Relaxed surfaces of KSc12Mg12B42 (P-62m)

Miller indices refer to the conventional cell with roughly a = 5.4 Å, c = 31.3 Å. A slab's termination, or an adsorbate's site, needn't be the most stable one. Unless it was free, the lattice is the bulk crystal's, which may come from another functional.

A (0001) slab (84 B, 2 K, 24 Mg and 24 Sc atoms), relaxed in r2SCAN+rVV10:
134
Lattice="5.4033 0 0 0 9.3588 0 0 0 46.8432" pbc="T T F"
K 5.281 0 8.081
Mg 1.797 3.11 11.248
Mg 1.797 6.249 11.248
Mg 1.814 0 11.266
Mg 4.504 1.565 11.287
Mg 4.505 4.679 11.256
Mg 4.504 7.793 11.287
B 0.004 0 12.945
B 3.604 0 12.943
B 0.903 1.56 12.942
B 2.703 1.561 12.939
B 0.003 3.121 12.939
B 3.602 3.121 12.936
B 0.902 4.679 12.933
B 2.703 4.679 12.931
B 0.003 6.238 12.939
B 3.602 6.238 12.936
B 0.903 7.799 12.942
B 2.703 7.798 12.939
Sc 1.803 0 14.667
Sc 4.504 1.562 14.663
Sc 1.803 3.121 14.659
Sc 4.504 4.679 14.657
Sc 1.803 6.237 14.659
Sc 4.504 7.797 14.663
B 0.002 0 16.393
B 3.604 0 16.393
B 0.902 1.561 16.394
B 2.704 1.561 16.394
B 0.002 3.121 16.395
B 3.604 3.121 16.394
B 0.902 4.679 16.395
B 2.704 4.679 16.395
B 0.002 6.238 16.395
B 3.604 6.238 16.394
B 0.902 7.798 16.394
B 2.704 7.798 16.394
Mg 1.803 0 18.164
Mg 4.505 1.56 18.164
Mg 1.803 3.12 18.164
Mg 4.505 4.679 18.164
Mg 1.803 6.239 18.164
Mg 4.505 7.798 18.164
B 0.002 0 19.931
B 3.604 0 19.931
B 0.902 1.56 19.932
B 2.704 1.56 19.932
B 0.002 3.12 19.932
B 3.604 3.12 19.932
B 0.902 4.679 19.932
B 2.704 4.679 19.932
B 0.002 6.239 19.932
B 3.604 6.239 19.932
B 0.902 7.799 19.932
B 2.704 7.799 19.932
Sc 1.803 0 21.643
Sc 4.505 1.56 21.643
Sc 1.803 3.12 21.643
Sc 4.505 4.679 21.642
Sc 1.803 6.239 21.643
Sc 4.505 7.799 21.643
B 0.002 0 23.421
B 3.604 0 23.421
B 0.902 1.56 23.421
B 2.704 1.56 23.421
B 0.002 3.12 23.422
B 3.604 3.12 23.422
B 0.902 4.679 23.422
B 2.704 4.679 23.422
B 0.002 6.239 23.422
B 3.604 6.239 23.422
B 0.902 7.799 23.421
B 2.704 7.799 23.421
Sc 1.803 0 25.201
Sc 4.505 1.56 25.201
Sc 1.803 3.12 25.201
Sc 4.505 4.679 25.201
Sc 1.803 6.239 25.201
Sc 4.505 7.799 25.201
B 0.002 0 26.911
B 3.604 0 26.911
B 0.902 1.56 26.911
B 2.704 1.56 26.911
B 0.002 3.12 26.912
B 3.604 3.12 26.912
B 0.902 4.679 26.912
B 2.704 4.679 26.912
B 0.002 6.239 26.912
B 3.604 6.239 26.912
B 0.902 7.799 26.911
B 2.704 7.799 26.911
Mg 1.803 0 28.679
Mg 4.505 1.559 28.679
Mg 1.803 3.119 28.679
Mg 4.505 4.679 28.679
Mg 1.803 6.24 28.679
Mg 4.505 7.8 28.679
B 0.002 0 30.449
B 3.603 0 30.448
B 0.902 1.559 30.449
B 2.704 1.559 30.449
B 0.002 3.118 30.449
B 3.604 3.118 30.449
B 0.903 4.679 30.45
B 2.703 4.679 30.45
B 0.002 6.24 30.449
B 3.604 6.24 30.449
B 0.902 7.8 30.449
B 2.704 7.8 30.449
Sc 1.803 0 32.186
Sc 4.505 1.558 32.184
Sc 1.803 3.117 32.18
Sc 4.505 4.679 32.176
Sc 1.803 6.242 32.18
Sc 4.505 7.801 32.184
B 0.001 0 33.912
B 3.604 0 33.91
B 0.9 1.558 33.907
B 2.705 1.559 33.904
B 0.001 3.119 33.904
B 3.605 3.119 33.901
B 0.902 4.679 33.9
B 2.705 4.679 33.899
B 0.001 6.24 33.904
B 3.605 6.239 33.901
B 0.9 7.801 33.907
B 2.705 7.8 33.904
Mg 1.803 0 35.587
Mg 4.499 1.569 35.595
Mg 1.802 3.114 35.556
Mg 4.516 4.679 35.577
Mg 1.802 6.245 35.556
Mg 4.499 7.789 35.595
K 2.58 4.679 38.762

A (11-21) slab (168 B, 4 K, 48 Mg and 48 Sc atoms), relaxed in r2SCAN+rVV10 with the first 103 atoms held:
268
Lattice="9.3588 0 0 4.6794 31.3996 0 0 0 26.3363" pbc="T T F"
Sc 1.56 8.341 11.23
Sc 4.679 8.341 11.23
Sc 7.799 8.341 11.23
B 3.12 20.414 11.369
B 6.239 20.414 11.369
B 9.359 20.414 11.369
B 4.679 30.935 11.374
B 7.799 30.935 11.374
B 10.919 30.935 11.374
Mg 4.679 11.729 11.526
Mg 7.796 11.729 11.521
Mg 10.921 11.729 11.521
B 3.12 3.011 11.674
B 6.239 3.011 11.674
B 9.359 3.011 11.674
B 6.239 23.856 11.666
B 9.359 23.856 11.666
B 12.478 23.856 11.666
B 3.12 6.536 11.978
B 6.239 6.536 11.978
B 9.359 6.536 11.978
B 6.239 27.381 11.971
B 9.359 27.381 11.971
B 12.478 27.381 11.971
Mg 4.679 18.663 12.125
Mg 7.796 18.663 12.12
Mg 10.921 18.663 12.12
B 3.12 9.979 12.276
B 6.239 9.979 12.276
B 9.359 9.976 12.275
B 6.239 30.857 12.271
B 9.359 30.857 12.271
B 12.478 30.857 12.271
Sc 4.679 22.051 12.414
Sc 7.799 22.051 12.414
Sc 10.919 22.051 12.414
B 1.56 2.934 12.571
B 4.679 2.934 12.571
B 7.799 2.934 12.571
K 9.359 15.119 12.719
Mg 4.679 25.54 12.716
Mg 7.799 25.54 12.715
Mg 10.919 25.54 12.715
B 1.56 6.458 12.875
B 4.679 6.458 12.875
B 7.799 6.458 12.875
Sc 4.679 29.007 13.015
Sc 7.799 29.007 13.015
Sc 10.919 29.007 13.015
B 1.559 9.901 13.172
B 4.679 9.901 13.173
B 7.799 9.901 13.172
B 3.12 20.258 13.163
B 6.239 20.258 13.163
B 9.359 20.262 13.164
Sc 3.12 1.152 13.321
Sc 6.239 1.152 13.321
Sc 9.359 1.152 13.321
B 6.239 23.702 13.461
B 9.359 23.701 13.461
B 12.478 23.702 13.461
Mg 3.12 4.62 13.621
Mg 6.239 4.62 13.621
Mg 9.359 4.62 13.621
B 6.239 27.226 13.765
B 9.359 27.226 13.765
B 12.478 27.226 13.765
Sc 3.119 8.109 13.922
Sc 6.239 8.109 13.922
Sc 9.359 8.109 13.922
B 4.679 20.182 14.061
B 7.799 20.182 14.06
B 10.918 20.182 14.06
B 6.239 30.702 14.065
B 9.359 30.702 14.065
B 12.478 30.702 14.065
Mg 3.117 11.497 14.213
Mg 6.242 11.497 14.213
Mg 9.359 11.496 14.217
B 1.56 2.779 14.365
B 4.679 2.779 14.365
B 7.799 2.779 14.365
B 4.679 23.624 14.358
B 7.799 23.624 14.358
B 10.919 23.624 14.358
B 1.56 6.303 14.67
B 4.679 6.304 14.67
B 7.799 6.303 14.67
B 4.679 27.149 14.662
B 7.799 27.149 14.662
B 10.919 27.149 14.662
Mg 3.117 18.431 14.812
Mg 6.242 18.431 14.812
Mg 9.359 18.431 14.816
B 1.56 9.747 14.967
B 4.679 9.743 14.967
B 7.799 9.747 14.967
B 4.679 30.625 14.962
B 7.799 30.625 14.962
B 10.919 30.625 14.962
Sc 6.239 21.819 15.106
Sc 9.359 21.819 15.106
Sc 12.478 21.819 15.106
Sc 3.119 1.682 7.94
Sc 6.239 1.682 7.94
Sc 9.359 1.682 7.94
B 9.359 20.236 8.199
B 3.12 20.268 8.183
B 6.239 20.268 8.183
Mg 3.119 5.099 8.321
Mg 6.239 5.099 8.321
Mg 9.359 5.099 8.321
B 6.239 24.213 8.46
B 9.359 24.212 8.46
B 12.478 24.213 8.46
Sc 3.12 8.501 8.556
Sc 6.238 8.501 8.556
Sc 9.359 8.506 8.555
B 4.679 20.322 8.608
B 7.798 20.299 8.616
B 10.92 20.299 8.616
Mg 3.131 11.796 8.747
Mg 6.227 11.796 8.747
B 6.239 27.548 8.745
B 9.359 27.549 8.745
B 12.478 27.548 8.745
B 1.56 0.078 8.79
B 4.679 0.078 8.79
B 7.799 0.078 8.79
Mg 9.359 11.82 8.777
B 4.679 24.093 8.901
B 7.799 24.092 8.9
B 10.918 24.092 8.9
B 1.56 3.262 9.049
B 4.679 3.262 9.049
B 7.799 3.262 9.049
B 4.679 27.597 9.199
B 7.799 27.596 9.199
B 10.919 27.596 9.199
B 1.559 6.799 9.348
B 4.679 6.798 9.349
B 7.799 6.799 9.348
B 4.679 31.231 9.529
B 7.799 31.231 9.529
B 10.919 31.231 9.529
B 1.561 10.134 9.603
B 4.679 10.118 9.604
B 7.798 10.134 9.603
Mg 3.124 18.519 9.625
Mg 6.235 18.519 9.625
Mg 9.359 18.464 9.638
Sc 6.24 22.173 9.693
Sc 9.359 22.167 9.687
Sc 12.477 22.173 9.693
B 3.12 3.211 9.877
B 6.239 3.211 9.877
B 9.359 3.212 9.877
Mg 6.239 25.754 10.145
Mg 9.359 25.753 10.144
Mg 12.478 25.754 10.145
B 3.119 6.697 10.191
B 6.239 6.697 10.191
B 9.359 6.698 10.191
Sc 6.239 29.406 10.251
Sc 9.359 29.407 10.252
Sc 12.478 29.406 10.251
K 4.679 15.131 10.388
B 3.121 10.08 10.455
B 6.238 10.08 10.455
B 9.359 10.082 10.456
B 4.679 20.429 10.504
B 7.8 20.422 10.505
B 10.918 20.422 10.505
Sc 1.56 1.443 10.686
Sc 4.679 1.443 10.686
Sc 7.799 1.443 10.686
B 4.679 23.894 10.781
B 7.8 23.894 10.781
B 10.918 23.894 10.781
Mg 1.56 4.863 10.963
Mg 4.679 4.863 10.963
Mg 7.799 4.863 10.963
B 4.679 27.489 11.086
B 7.799 27.489 11.086
B 10.918 27.489 11.086
K 4.679 14.988 15.17
B 3.12 2.671 15.25
B 6.239 2.671 15.25
B 9.359 2.671 15.25
Mg 6.239 25.298 15.372
Mg 9.359 25.299 15.372
Mg 12.479 25.298 15.372
B 3.119 6.264 15.554
B 6.239 6.264 15.554
B 9.359 6.265 15.555
Sc 6.239 28.718 15.65
Sc 9.359 28.718 15.65
Sc 12.478 28.718 15.65
B 3.121 9.731 15.833
B 6.238 9.731 15.833
B 9.359 9.734 15.835
B 4.679 20.08 15.884
B 7.8 20.078 15.883
B 10.918 20.078 15.883
Sc 1.56 0.754 16.084
Sc 4.679 0.754 16.084
Sc 7.799 0.754 16.084
B 4.679 23.465 16.144
B 7.799 23.466 16.143
B 10.919 23.466 16.143
Mg 1.56 4.405 16.19
Mg 4.679 4.405 16.19
Mg 7.799 4.405 16.19
B 4.679 26.95 16.459
B 7.799 26.95 16.458
B 10.919 26.95 16.458
Sc 1.56 7.981 16.642
Sc 4.679 7.979 16.64
Sc 7.799 7.981 16.642
Mg 4.679 11.632 16.731
Mg 7.783 11.641 16.708
Mg 10.935 11.641 16.708
B 3.12 20.041 16.737
B 6.238 20.041 16.737
B 9.359 20.049 16.735
B 4.679 30.329 16.807
B 7.799 30.329 16.807
B 10.919 30.329 16.807
B 6.239 23.365 16.986
B 9.359 23.367 16.985
B 12.479 23.365 16.986
B 3.12 2.562 17.137
B 6.239 2.562 17.137
B 9.359 2.563 17.137
K 9.359 15.021 17.213
B 6.239 26.899 17.287
B 9.359 26.899 17.287
B 12.478 26.899 17.287
B 3.12 6.063 17.435
B 6.239 6.063 17.435
B 9.359 6.064 17.436
B 6.239 30.083 17.546
B 9.359 30.083 17.546
B 12.478 30.083 17.546
B 1.56 2.611 17.591
B 4.679 2.611 17.591
B 7.799 2.611 17.591
Mg 4.679 18.348 17.579
Mg 7.793 18.404 17.627
Mg 10.925 18.404 17.627
B 3.12 9.831 17.729
B 6.239 9.831 17.729
B 9.359 9.839 17.726
Sc 4.679 21.661 17.782
Sc 7.8 21.67 17.782
Sc 10.918 21.67 17.782
B 1.56 5.942 17.876
B 4.679 5.942 17.876
B 7.799 5.942 17.876
Mg 4.679 25.063 18.014
Mg 7.799 25.065 18.014
Mg 10.919 25.065 18.014
B 1.56 9.885 18.154
B 4.679 9.872 18.158
B 7.799 9.885 18.154
Sc 4.679 28.479 18.396
Sc 7.799 28.479 18.396
Sc 10.919 28.479 18.396

A (10-11) slab (126 B, 3 K, 36 Mg and 36 Sc atoms), relaxed in r2SCAN+rVV10 with the first 77 atoms held:
201
Lattice="5.4033 0 0 2.7016 31.6312 0 0 0 29.4572" pbc="T T F"
B 2.702 23.297 12.146
B 6.304 23.297 12.146
B 0.901 2.297 12.16
B 2.702 2.297 12.16
Mg 4.503 4.048 12.421
Mg 4.503 25.045 12.408
B 0.901 5.796 12.683
B 2.702 5.796 12.683
B 2.702 26.796 12.67
B 6.304 26.796 12.67
Sc 4.503 7.511 12.939
Mg 1.8 17.988 12.932
Sc 4.503 28.487 12.923
B 0.9 9.213 13.194
B 2.702 9.214 13.194
B 3.602 19.649 13.178
B 5.403 19.648 13.178
B 2.702 30.247 13.186
B 6.304 30.247 13.186
Sc 1.801 0.375 13.449
Mg 4.501 10.874 13.44
Sc 7.204 21.351 13.433
B 3.602 2.066 13.702
B 5.403 2.066 13.702
B 3.602 23.066 13.689
B 5.403 23.066 13.689
Mg 1.801 3.817 13.964
Mg 7.204 24.814 13.951
B 3.602 5.565 14.225
B 5.403 5.565 14.226
B 3.602 26.565 14.212
B 5.403 26.565 14.212
Sc 1.801 7.28 14.482
Mg 4.501 17.758 14.47
Sc 7.204 28.257 14.465
B 3.603 8.982 14.737
B 5.403 8.98 14.736
B 2.702 19.418 14.72
B 6.304 19.419 14.721
B 3.602 30.016 14.729
B 5.403 30.016 14.729
Sc 4.503 0.144 14.992
Mg 1.804 10.643 14.985
Sc 4.503 21.121 14.975
B 0.901 1.836 15.245
B 2.702 1.836 15.245
B 2.702 22.836 15.232
B 6.304 22.836 15.232
Mg 4.503 3.586 15.507
K 5.403 14.085 15.5
Mg 4.503 24.584 15.493
B 0.901 5.334 15.768
B 2.702 5.334 15.768
B 2.702 26.334 15.755
B 6.304 26.334 15.755
Sc 4.503 7.049 16.025
Mg 1.804 17.527 16.015
Sc 4.503 28.026 16.008
B 0.9 8.751 16.279
B 2.702 8.752 16.279
B 3.603 19.188 16.263
B 5.403 19.19 16.264
B 2.702 29.785 16.271
B 6.304 29.785 16.271
Mg 4.501 10.412 16.53
Sc 1.801 20.89 16.518
Sc 4.503 31.545 16.534
B 3.602 1.605 16.787
B 5.403 1.605 16.787
B 3.602 22.605 16.774
B 5.403 22.605 16.774
Mg 1.801 3.356 17.049
Mg 7.204 24.353 17.036
B 3.602 5.104 17.311
B 5.403 5.103 17.311
B 3.602 26.104 17.298
B 5.403 26.104 17.298
Mg 7.204 25.782 7.87
Mg 4.501 19.081 8.03
Sc 1.802 8.13 8.246
B 3.703 27.307 8.212
B 5.302 27.307 8.211
Sc 7.204 29.136 8.175
B 3.731 6.43 8.305
B 5.275 6.43 8.304
Mg 1.805 11.299 8.475
Sc 4.503 1.025 8.704
B 3.701 10.012 8.728
B 5.31 10.011 8.726
B 2.609 20.236 8.662
B 6.397 20.232 8.662
Sc 4.502 22.084 8.711
B 3.692 30.878 8.677
B 5.313 30.878 8.677
B 2.599 23.796 9.221
B 6.407 23.796 9.221
B 1.021 2.747 9.269
B 2.581 2.747 9.269
Mg 4.503 4.433 9.266
Mg 4.503 25.399 9.338
B 0.912 6.298 9.591
B 2.691 6.298 9.591
B 2.681 27.256 9.601
B 6.324 27.256 9.601
Sc 4.503 28.929 9.849
Sc 4.504 8.044 9.904
Mg 1.808 18.397 9.87
B 2.677 9.65 10.093
B 0.928 9.653 10.093
B 3.621 20.161 10.084
B 5.385 20.157 10.083
B 2.682 30.684 10.063
B 6.324 30.684 10.063
Sc 1.801 0.766 10.381
Mg 4.511 11.417 10.418
Sc 7.204 21.793 10.355
B 3.623 2.496 10.579
B 5.383 2.496 10.579
B 3.618 23.507 10.597
B 5.387 23.507 10.597
Mg 1.801 4.317 10.878
Mg 7.204 25.296 10.937
B 3.612 6.021 11.142
B 5.395 6.021 11.142
B 3.615 27.018 11.147
B 5.391 27.018 11.147
K 2.511 14.731 11.255
Mg 4.504 18.228 11.339
Sc 1.802 7.728 11.388
Sc 7.204 28.731 11.375
B 2.7 19.896 11.646
B 6.307 19.893 11.646
B 3.606 9.444 11.671
B 5.401 9.444 11.672
B 3.605 30.461 11.65
B 5.401 30.461 11.65
Sc 4.503 0.588 11.887
Mg 1.8 11.1 11.869
Sc 4.503 21.594 11.88
Sc 1.801 6.801 17.577
Mg 4.495 17.277 17.601
Sc 7.204 27.813 17.57
B 3.605 8.508 17.813
B 5.401 8.509 17.812
B 2.698 18.955 17.785
B 6.304 18.956 17.784
B 3.605 29.571 17.807
B 5.401 29.571 17.807
Mg 1.799 10.156 18.116
Sc 4.502 20.673 18.069
Sc 7.204 31.301 18.082
B 0.913 1.382 18.31
B 2.689 1.382 18.31
B 2.693 22.379 18.315
B 6.312 22.379 18.315
Mg 4.503 3.104 18.52
Mg 4.503 24.083 18.579
B 0.918 4.892 18.862
B 2.685 4.892 18.862
B 2.681 25.904 18.878
B 6.324 25.904 18.878
Mg 1.779 17.002 19.026
Sc 4.504 6.602 19.099
Sc 4.503 27.634 19.076
B 0.921 8.236 19.373
B 2.685 8.232 19.372
B 3.626 18.746 19.364
B 5.375 18.746 19.363
B 2.682 29.347 19.394
B 6.324 29.347 19.394
K 2.864 13.508 19.531
Mg 4.509 10.01 19.603
Sc 1.801 20.358 19.552
Sc 4.503 31.102 19.609
B 3.623 1.144 19.856
B 5.383 1.144 19.856
B 3.614 22.101 19.866
B 5.392 22.101 19.866
Mg 1.801 3.001 20.118
B 3.706 4.603 20.236
B 5.3 4.603 20.236
Mg 7.204 23.966 20.192
B 3.723 25.653 20.188
B 5.283 25.653 20.188
Sc 1.802 6.328 20.749
B 2.602 18.383 20.725
B 6.397 18.392 20.729
B 3.699 8.162 20.79
B 5.312 8.163 20.791
Sc 7.204 27.375 20.753
B 3.692 29.154 20.781
B 5.313 29.154 20.781
Mg 4.505 17.081 20.965
B 1.002 1.093 21.246
B 2.601 1.093 21.246
Sc 4.504 20.269 21.211
B 2.573 21.968 21.154
B 6.432 21.968 21.155
Sc 7.204 30.896 21.283
Mg 1.806 9.384 21.374
Mg 4.503 2.616 21.588

A (0001) slab (42 B, 1 K, 12 Mg and 12 Sc atoms), relaxed in r2SCAN+rVV10 with the first 51 atoms held:
67
Lattice="5.4033 0 0 -2.7016 4.6794 0 0 0 43.363" pbc="T T F"
B 0 0 12.914
B 3.602 0 12.915
B 0.901 1.56 12.915
B 2.702 1.56 12.915
B -1.801 3.12 12.915
B 0 3.12 12.915
Mg 1.801 0 14.682
Mg -0.901 1.56 14.682
Mg 1.801 3.12 14.682
B 0 0 16.452
B 3.602 0 16.452
B 0.901 1.56 16.452
B 2.702 1.56 16.452
B -1.801 3.12 16.452
B 0 3.12 16.452
Sc 1.801 0 18.163
Sc -0.901 1.56 18.163
Sc 1.801 3.12 18.163
B 0 0 19.941
B 3.602 0 19.941
B 0.901 1.56 19.941
B 2.702 1.56 19.941
B -1.801 3.12 19.941
B 0 3.12 19.941
Sc 1.801 0 21.72
Sc -0.901 1.56 21.72
Sc 1.801 3.12 21.72
B 0 0 23.431
B 3.602 0 23.431
B 0.901 1.56 23.431
B 2.702 1.56 23.431
B -1.801 3.12 23.431
B 0 3.12 23.431
Mg 1.801 0 25.201
Mg -0.901 1.56 25.201
Mg 1.801 3.12 25.201
B 0 0 26.969
B 3.602 0 26.968
B 0.901 1.56 26.968
B 2.702 1.56 26.968
B -1.801 3.12 26.968
B 0 3.12 26.968
Sc 1.801 0 28.703
Sc -0.901 1.56 28.703
Sc 1.801 3.119 28.703
B 0 0 30.421
B 3.603 0 30.423
B 0.9 1.559 30.423
B 2.702 1.56 30.424
B -1.801 3.12 30.423
B 0 3.12 30.424
Mg 1.801 0 7.784
Mg -0.901 1.56 7.784
Mg 1.801 3.12 7.784
B 0 0 9.46
B 3.602 0 9.46
B 0.901 1.56 9.46
B 2.702 1.56 9.46
B -1.801 3.119 9.46
B 0 3.12 9.46
Sc 1.801 0 11.174
Sc -0.901 1.56 11.174
Sc 1.801 3.12 11.174
Mg 1.807 0 32.101
Mg -0.904 1.565 32.101
Mg 1.798 3.114 32.101
K 0 0 35.442

A (10-11) slab (126 B, 3 K, 36 Mg and 36 Sc atoms), relaxed in r2SCAN+rVV10 with the first 73 atoms held:
201
Lattice="5.4033 0 0 2.7016 31.6312 0 0 0 29.1953" pbc="T T F"
B 2.702 23.297 12.146
B 6.304 23.297 12.146
B 0.901 2.297 12.16
B 2.702 2.297 12.16
Mg 4.503 4.048 12.421
Mg 4.503 25.045 12.408
B 0.901 5.796 12.683
B 2.702 5.796 12.683
B 2.702 26.796 12.67
B 6.304 26.796 12.67
Sc 4.503 7.511 12.939
Mg 1.8 17.988 12.932
Sc 4.503 28.487 12.923
B 0.9 9.213 13.194
B 2.702 9.214 13.194
B 3.602 19.649 13.178
B 5.403 19.648 13.178
B 2.702 30.247 13.186
B 6.304 30.247 13.186
Sc 1.801 0.375 13.449
Mg 4.501 10.874 13.44
Sc 7.204 21.351 13.433
B 3.602 2.066 13.702
B 5.403 2.066 13.702
B 3.602 23.066 13.689
B 5.403 23.066 13.689
Mg 1.801 3.817 13.964
Mg 7.204 24.814 13.951
B 3.602 5.565 14.225
B 5.403 5.565 14.226
B 3.602 26.565 14.212
B 5.403 26.565 14.212
Sc 1.801 7.28 14.482
Mg 4.501 17.758 14.47
Sc 7.204 28.257 14.465
B 3.603 8.982 14.737
B 5.403 8.98 14.736
B 2.702 19.418 14.72
B 6.304 19.419 14.721
B 3.602 30.016 14.729
B 5.403 30.016 14.729
Sc 4.503 0.144 14.992
Mg 1.804 10.643 14.985
Sc 4.503 21.121 14.975
B 0.901 1.836 15.245
B 2.702 1.836 15.245
B 2.702 22.836 15.232
B 6.304 22.836 15.232
Mg 4.503 3.586 15.507
K 5.403 14.085 15.5
Mg 4.503 24.584 15.493
B 0.901 5.334 15.768
B 2.702 5.334 15.768
B 2.702 26.334 15.755
B 6.304 26.334 15.755
Sc 4.503 7.049 16.025
Mg 1.804 17.527 16.015
Sc 4.503 28.026 16.008
B 0.9 8.751 16.279
B 2.702 8.752 16.279
B 3.603 19.188 16.263
B 5.403 19.19 16.264
B 2.702 29.785 16.271
B 6.304 29.785 16.271
Mg 4.501 10.412 16.53
Sc 1.801 20.89 16.518
Sc 4.503 31.545 16.534
B 3.602 1.605 16.787
B 5.403 1.605 16.787
B 3.602 22.605 16.774
B 5.403 22.605 16.774
Mg 1.801 3.356 17.049
Mg 7.204 24.353 17.036
Mg 1.801 4.795 7.886
Mg 7.204 25.791 7.871
Mg 4.501 19.079 8.033
B 3.703 6.314 8.23
B 5.303 6.314 8.23
Sc 1.802 8.104 8.208
B 3.704 27.316 8.211
B 5.302 27.316 8.211
Sc 7.204 29.148 8.176
Mg 1.805 11.247 8.466
Sc 4.503 1.037 8.695
B 3.701 9.924 8.697
B 5.31 9.924 8.697
B 2.609 20.238 8.662
B 6.397 20.234 8.662
Sc 4.502 22.086 8.712
B 3.693 30.895 8.673
B 5.313 30.895 8.673
B 1.006 2.8 9.233
B 2.596 2.8 9.233
B 2.598 23.8 9.222
B 6.407 23.8 9.222
Mg 4.503 25.406 9.339
Mg 4.503 4.405 9.358
B 0.916 6.255 9.628
B 2.687 6.255 9.628
B 2.682 27.265 9.6
B 6.323 27.265 9.6
Sc 4.503 28.944 9.845
Sc 4.504 7.946 9.866
Mg 1.807 18.399 9.869
B 0.923 9.6 10.072
B 2.683 9.597 10.072
B 3.62 20.163 10.084
B 5.385 20.159 10.083
B 2.683 30.699 10.061
B 6.323 30.699 10.061
Sc 1.801 0.808 10.363
Mg 4.509 11.37 10.363
Sc 7.204 21.795 10.355
B 3.625 2.502 10.592
B 5.381 2.502 10.592
B 3.618 23.509 10.597
B 5.387 23.509 10.597
Mg 7.204 25.299 10.938
Mg 1.801 4.294 10.953
B 3.616 27.023 11.145
B 5.389 27.023 11.145
B 3.614 6.017 11.165
B 5.392 6.016 11.165
K 2.494 14.72 11.176
Mg 4.504 18.228 11.339
Sc 1.802 7.728 11.4
Sc 7.204 28.736 11.373
B 3.611 9.419 11.648
B 5.396 9.419 11.649
B 2.7 19.897 11.646
B 6.306 19.894 11.646
B 3.607 30.47 11.647
B 5.399 30.47 11.647
Mg 1.8 11.077 11.83
Sc 4.503 0.59 11.879
Sc 4.503 21.595 11.88
B 3.618 5.112 17.306
B 5.389 5.112 17.306
B 3.617 26.104 17.292
B 5.388 26.104 17.292
Sc 1.802 6.811 17.565
Mg 4.496 17.276 17.598
Sc 7.204 27.8 17.566
B 3.606 8.53 17.802
B 5.401 8.531 17.801
B 2.698 18.955 17.783
B 6.304 18.956 17.783
B 3.6 29.556 17.799
B 5.405 29.556 17.799
Mg 1.8 10.182 18.097
Sc 4.502 20.671 18.069
Sc 7.204 31.311 18.094
B 0.909 1.388 18.33
B 2.693 1.388 18.33
B 2.692 22.375 18.315
B 6.313 22.375 18.315
Mg 4.503 3.092 18.594
Mg 4.503 24.075 18.576
B 0.915 4.915 18.878
B 2.688 4.915 18.878
B 2.682 25.891 18.872
B 6.324 25.891 18.872
Mg 1.78 17.003 19.021
Sc 4.504 6.66 19.083
Sc 4.503 27.62 19.065
B 0.924 8.276 19.36
B 2.682 8.272 19.359
B 3.627 18.743 19.363
B 5.375 18.743 19.362
B 2.68 29.323 19.388
B 6.325 29.323 19.388
Mg 4.511 10.06 19.581
K 2.732 13.515 19.609
Sc 1.801 20.354 19.552
Sc 4.503 31.021 19.575
B 3.615 1.113 19.892
B 5.391 1.113 19.892
B 3.614 22.097 19.867
B 5.392 22.098 19.867
Mg 1.801 2.989 20.194
B 3.724 4.668 20.195
B 5.283 4.668 20.195
Mg 7.204 23.959 20.189
B 3.721 25.643 20.184
B 5.284 25.643 20.184
Sc 1.803 6.379 20.723
B 2.602 18.378 20.723
B 6.397 18.388 20.728
B 3.7 8.218 20.775
B 5.312 8.218 20.777
Sc 7.204 27.354 20.759
B 3.689 29.111 20.778
B 5.316 29.111 20.778
Mg 4.506 17.072 20.958
B 1.027 1.002 21.174
B 2.575 1.002 21.174
Sc 4.504 20.264 21.211
B 2.573 21.964 21.154
B 6.432 21.963 21.155
Sc 7.204 30.878 21.266
Mg 1.806 9.44 21.354
